Relaxed structures: R-3 ZnPtF6(01-12) on R-3c Al2O3(0001)

3 cells of ZnPtF6(01-12) on 4 of Al2O3(0001), with [2-1-10] along [1-210]; the film is strained by +1.8% and −2.8% in the plane and +0.1% along its normal. The learned potential PET-MAD placed the film on the substrate, for up to three pairs of terminations. DFT then relaxed up to 6 Å on each side of the interface, with the rest of the substrate held and the rest of the film rigid, and the same atoms of each slab alone.

The interface (64 Al, 90 F, 96 O, 15 Pt and 15 Zn atoms), relaxed in r2SCAN+rVV10:
280
Lattice="4.7491 0 0 0 16.4512 0 0 0 50.4" pbc="T T F"
Al 0.001 2.742 7.452
Al 2.375 6.855 7.452
Al 0.001 10.968 7.452
Al 2.375 15.081 7.452
O 3.249 0.062 7.645
O 0.804 1.268 7.645
O 3.071 2.781 7.644
O 0.875 4.175 7.645
O 3.178 5.381 7.645
O 0.697 6.894 7.644
O 3.249 8.288 7.645
O 0.804 9.494 7.645
O 3.071 11.007 7.644
O 0.875 12.4 7.645
O 3.178 13.606 7.645
O 0.697 15.12 7.644
Al 2.375 1.37 8.528
Al 0 5.483 8.528
Al 2.375 9.595 8.528
Al 0 13.708 8.528
Al 0 0 8.791
Al 2.375 4.112 8.791
Al 0 8.225 8.791
Al 2.375 12.338 8.791
O 1.637 0.089 9.792
O 3.853 1.371 9.793
O 1.634 2.649 9.791
O 4.012 4.202 9.792
O 1.478 5.484 9.793
O 4.009 6.762 9.791
O 1.637 8.315 9.792
O 3.853 9.596 9.793
O 1.634 10.875 9.791
O 4.012 12.427 9.792
O 1.478 13.709 9.793
O 4.009 14.988 9.791
Al 0 2.741 10.666
Al 2.375 6.854 10.666
Al 0 10.967 10.666
Al 2.375 15.079 10.666
Al 2.374 1.371 11.123
Al 0 5.484 11.123
Al 2.374 9.597 11.123
Al 0 13.709 11.123
O 0.727 1.482 11.969
O 3.295 2.742 11.969
O 0.727 4.001 11.969
O 3.102 5.595 11.969
O 0.92 6.855 11.969
O 3.102 8.114 11.969
O 0.727 9.708 11.969
O 3.295 10.967 11.969
O 0.727 12.227 11.969
O 3.102 13.821 11.969
O 0.92 15.08 11.969
O 3.102 16.34 11.969
Al 0 0 12.807
Al 2.375 4.113 12.807
Al 0 8.226 12.807
Al 2.375 12.338 12.807
Al 0 2.742 13.289
Al 2.375 6.855 13.289
Al 0 10.967 13.289
Al 2.375 15.08 13.289
O 1.454 0 14.128
O 4.022 1.26 14.128
O 1.647 2.853 14.128
O 3.829 4.113 14.128
O 1.647 5.372 14.128
O 4.022 6.966 14.128
O 1.454 8.226 14.128
O 4.022 9.485 14.128
O 1.647 11.079 14.128
O 3.829 12.338 14.128
O 1.647 13.598 14.128
O 4.022 15.192 14.128
Al 2.375 1.371 14.966
Al 0 5.484 14.966
Al 2.375 9.596 14.966
Al 0 13.709 14.966
Al 0 0 15.448
Al 2.375 4.113 15.448
Al 0 8.226 15.448
Al 2.375 12.338 15.448
O 3.102 0.111 16.286
O 0.92 1.371 16.286
O 3.102 2.631 16.286
O 0.727 4.224 16.286
O 3.295 5.484 16.286
O 0.727 6.743 16.286
O 3.102 8.337 16.286
O 0.92 9.596 16.286
O 3.102 10.856 16.286
O 0.727 12.45 16.286
O 3.295 13.709 16.286
O 0.727 14.969 16.286
Al 0 2.742 17.124
Al 2.375 6.855 17.124
Al 0 10.967 17.124
Al 2.375 15.08 17.124
Al 2.375 1.371 17.607
Al 0 5.484 17.607
Al 2.375 9.596 17.607
Al 0 13.709 17.607
O 4.022 1.482 18.445
O 1.454 2.742 18.445
O 4.022 4.001 18.445
O 1.647 5.595 18.445
O 3.829 6.855 18.445
O 1.647 8.114 18.445
O 4.022 9.708 18.445
O 1.454 10.967 18.445
O 4.022 12.227 18.445
O 1.647 13.821 18.445
O 3.829 15.08 18.445
O 1.647 16.34 18.445
Al 2.375 4.114 19.288
Al 4.747 8.227 19.28
Al 2.374 12.337 19.307
Al 0.005 16.448 19.276
Al 0.003 2.742 19.769
Al 2.373 6.854 19.766
Al 4.74 10.972 19.78
Al 2.386 15.072 19.769
O 3.288 0.013 20.59
O 0.759 1.265 20.596
O 3.101 2.839 20.604
O 0.906 4.124 20.607
O 3.117 5.377 20.607
O 0.722 6.946 20.601
O 3.271 8.235 20.597
O 0.741 9.497 20.606
O 3.087 11.064 20.632
O 0.907 12.352 20.642
O 3.119 13.593 20.62
O 0.746 15.168 20.6
Al 2.384 1.379 21.628
Al 0 5.477 21.628
Al 2.35 9.602 21.637
Al 0.019 13.697 21.637
Al 0.03 0.005 21.861
Al 2.366 4.114 21.902
Al 4.736 8.217 21.872
Al 2.373 12.346 21.951
O 3.902 1.334 22.703
O 1.632 2.7 22.744
O 3.963 4.174 22.742
O 4.014 6.804 22.725
O 1.563 8.304 22.744
O 3.866 9.542 22.71
O 4.046 15.031 22.658
O 1.594 0.086 22.758
O 1.514 5.455 22.753
O 1.607 10.934 22.815
O 3.972 12.412 22.794
O 1.554 13.717 22.834
Al 2.37 6.87 23.249
Al 4.739 2.724 23.323
Al 4.689 10.927 23.323
Al 2.448 15.14 23.281
F 3.322 15.661 24.86
F 4.577 2.628 25.027
F 2.533 6.939 25.024
F 4.212 10.692 25.06
F 1.861 4.251 25.84
F 2.089 12.377 26.026
F 2.071 1.433 26.053
Pt 3.404 5.438 26.091
F 1.732 9.422 26.1
F 1.238 15.194 26.099
F 0.177 6.705 26.316
Zn 0.767 2.787 26.718
Pt 3.037 10.737 26.689
Pt 2.837 16.219 26.668
Zn 0.653 13.506 26.857
F 4.404 0.794 27.129
Zn 1.801 7.447 27.109
F 3.651 14.52 27.214
F 4.109 4.061 27.264
F 3.86 9.136 27.307
F 4.422 11.935 27.364
F 2.135 11.047 28.369
F 2.212 0.225 28.451
F 2.139 6.079 28.459
F 1.406 2.961 28.582
F 1.361 8.627 28.58
F 1.406 13.935 28.607
F 3.78 2.235 29.692
F 3.782 7.732 29.712
F 3.764 13.19 29.736
F 4.544 15.892 29.742
F 4.558 4.948 29.772
F 4.55 10.443 29.772
Zn 2.905 5.976 30.248
Zn 2.939 0.517 30.312
Pt 0.568 3.249 30.323
Pt 0.563 8.734 30.334
Zn 2.914 11.441 30.299
Pt 0.563 14.209 30.339
F 1.332 1.561 30.896
F 2.132 4.226 30.919
F 1.332 7.045 30.896
F 2.132 9.71 30.919
F 1.332 12.529 30.896
F 2.132 15.193 30.919
F 3.707 0.767 32.148
F 4.509 3.482 32.081
F 3.707 6.251 32.148
F 4.509 8.966 32.081
F 3.707 11.735 32.148
F 4.509 14.449 32.081
F 1.359 0.004 33.321
F 2.149 2.667 33.326
F 1.359 5.488 33.321
F 2.149 8.151 33.326
F 1.359 10.971 33.321
F 2.149 13.634 33.326
Pt 2.931 0.99 33.924
Zn 0.555 3.73 33.918
Pt 2.931 6.474 33.924
Zn 0.555 9.213 33.918
Pt 2.931 11.957 33.924
Zn 0.555 14.697 33.918
F 4.507 1.97 34.528
F 3.706 4.789 34.504
F 4.507 7.454 34.528
F 3.706 10.273 34.504
F 4.507 12.938 34.528
F 3.706 15.757 34.504
F 2.135 1.226 35.689
F 2.135 6.71 35.689
F 2.135 12.193 35.689
F 1.333 3.995 35.756
F 1.333 9.479 35.756
F 1.333 14.963 35.756
F 4.524 0.411 36.934
F 3.734 3.232 36.929
F 4.524 5.895 36.934
F 3.734 8.716 36.929
F 4.524 11.379 36.934
F 3.734 14.199 36.929
Pt 0.548 4.217 37.516
Pt 0.548 9.701 37.516
Pt 0.548 15.185 37.516
Zn 2.941 1.481 37.552
Zn 2.941 6.965 37.552
Zn 2.941 12.448 37.552
F 1.323 2.531 38.112
F 2.09 5.227 38.14
F 1.323 8.014 38.112
F 2.09 10.711 38.14
F 1.323 13.498 38.112
F 2.09 16.194 38.14
F 4.465 4.462 39.262
F 4.465 9.946 39.262
F 4.465 15.429 39.262
F 3.698 1.725 39.402
F 3.698 7.209 39.402
F 3.698 12.693 39.402
F 1.393 0.944 40.683
F 2.139 3.692 40.668
F 1.393 6.427 40.683
F 2.139 9.175 40.668
F 1.393 11.911 40.683
F 2.139 14.659 40.668
Zn 0.48 4.717 41.048
Zn 0.48 10.2 41.048
Zn 0.48 15.684 41.048
Pt 2.939 1.998 41.229
Pt 2.939 7.482 41.229
Pt 2.939 12.966 41.229
F 3.754 0.316 41.812
F 4.48 3.052 41.795
F 3.754 5.8 41.812
F 4.48 8.536 41.795
F 3.754 11.284 41.812
F 4.48 14.02 41.795
F 2.216 2.24 42.956
F 2.216 7.724 42.956
F 2.216 13.208 42.956

The strained slab of R-3 ZnPtF6(01-12) alone (90 F, 15 Pt and 15 Zn atoms), relaxed in r2SCAN+rVV10:
120
Lattice="4.7491 0 0 0 16.4512 0 0 0 32" pbc="T T F"
F 3.761 5.164 6.974
F 3.762 10.648 6.974
F 3.761 16.131 6.974
F 2.214 1.605 8.112
F 1.495 4.356 8.139
F 2.214 7.089 8.112
F 1.495 9.839 8.139
F 2.214 12.573 8.112
F 1.495 15.323 8.139
Pt 3.034 5.413 8.7
Pt 3.034 10.897 8.7
Pt 3.034 16.381 8.7
Zn 0.749 2.695 8.881
Zn 0.749 8.178 8.881
Zn 0.749 13.662 8.881
F 4.582 0.988 9.235
F 4.583 6.472 9.235
F 4.582 11.955 9.235
F 3.841 3.722 9.253
F 3.841 9.205 9.253
F 3.841 14.689 9.253
F 2.28 0.21 10.526
F 2.28 5.694 10.526
F 2.28 11.178 10.526
F 1.507 2.951 10.672
F 1.506 8.435 10.672
F 1.506 13.918 10.672
F 3.886 2.185 11.786
F 4.659 4.88 11.822
F 3.886 7.668 11.786
F 4.658 10.364 11.822
F 3.886 13.152 11.786
F 4.659 15.848 11.822
Zn 3.03 0.442 12.361
Pt 0.675 3.192 12.411
Zn 3.03 5.926 12.361
Pt 0.675 8.676 12.411
Zn 3.03 11.409 12.361
Pt 0.675 14.16 12.411
F 1.441 1.508 12.975
F 2.241 4.172 12.998
F 1.441 6.991 12.975
F 2.241 9.656 12.998
F 1.441 12.475 12.975
F 2.241 15.14 12.998
F 3.817 0.713 14.227
F 4.619 3.428 14.16
F 3.817 6.197 14.227
F 4.619 8.912 14.16
F 3.817 11.681 14.227
F 4.619 14.396 14.16
F 2.259 2.613 15.405
F 1.469 5.434 15.4
F 2.259 8.097 15.405
F 1.469 10.918 15.4
F 2.259 13.581 15.405
F 1.469 16.401 15.4
Pt 3.04 0.936 16.003
Zn 0.664 3.676 15.997
Pt 3.04 6.42 16.003
Zn 0.664 9.16 15.997
Pt 3.04 11.904 16.003
Zn 0.664 14.643 15.997
F 4.616 1.916 16.606
F 3.816 4.736 16.583
F 4.616 7.4 16.606
F 3.816 10.219 16.583
F 4.616 12.884 16.606
F 3.816 15.703 16.583
F 2.244 1.172 17.768
F 1.442 3.941 17.835
F 2.244 6.656 17.768
F 1.442 9.425 17.835
F 2.244 12.14 17.768
F 1.442 14.909 17.835
F 4.633 0.357 19.013
F 3.843 3.178 19.008
F 4.633 5.841 19.013
F 3.843 8.662 19.008
F 4.633 11.325 19.013
F 3.843 14.146 19.008
Zn 3.05 1.427 19.631
Pt 0.657 4.164 19.595
Zn 3.05 6.911 19.631
Pt 0.657 9.647 19.595
Zn 3.05 12.395 19.631
Pt 0.657 15.131 19.595
F 1.432 2.477 20.191
F 2.2 5.173 20.219
F 1.432 7.961 20.191
F 2.2 10.657 20.219
F 1.432 13.444 20.191
F 2.2 16.141 20.219
F 4.574 4.408 21.34
F 4.574 9.892 21.34
F 4.574 15.376 21.34
F 3.808 1.672 21.481
F 3.808 7.155 21.481
F 3.808 12.639 21.481
F 2.248 3.638 22.746
F 2.248 9.122 22.746
F 2.248 14.605 22.746
F 1.502 0.89 22.762
F 1.502 6.374 22.762
F 1.502 11.857 22.762
Zn 0.589 4.663 23.127
Zn 0.589 10.147 23.127
Zn 0.589 15.63 23.127
Pt 3.049 1.945 23.307
Pt 3.049 7.428 23.307
Pt 3.049 12.912 23.307
F 3.863 0.263 23.89
F 4.589 2.998 23.874
F 3.863 5.746 23.89
F 4.589 8.482 23.874
F 3.863 11.23 23.89
F 4.589 13.966 23.874
F 2.325 2.187 25.035
F 2.325 7.67 25.035
F 2.325 13.154 25.035
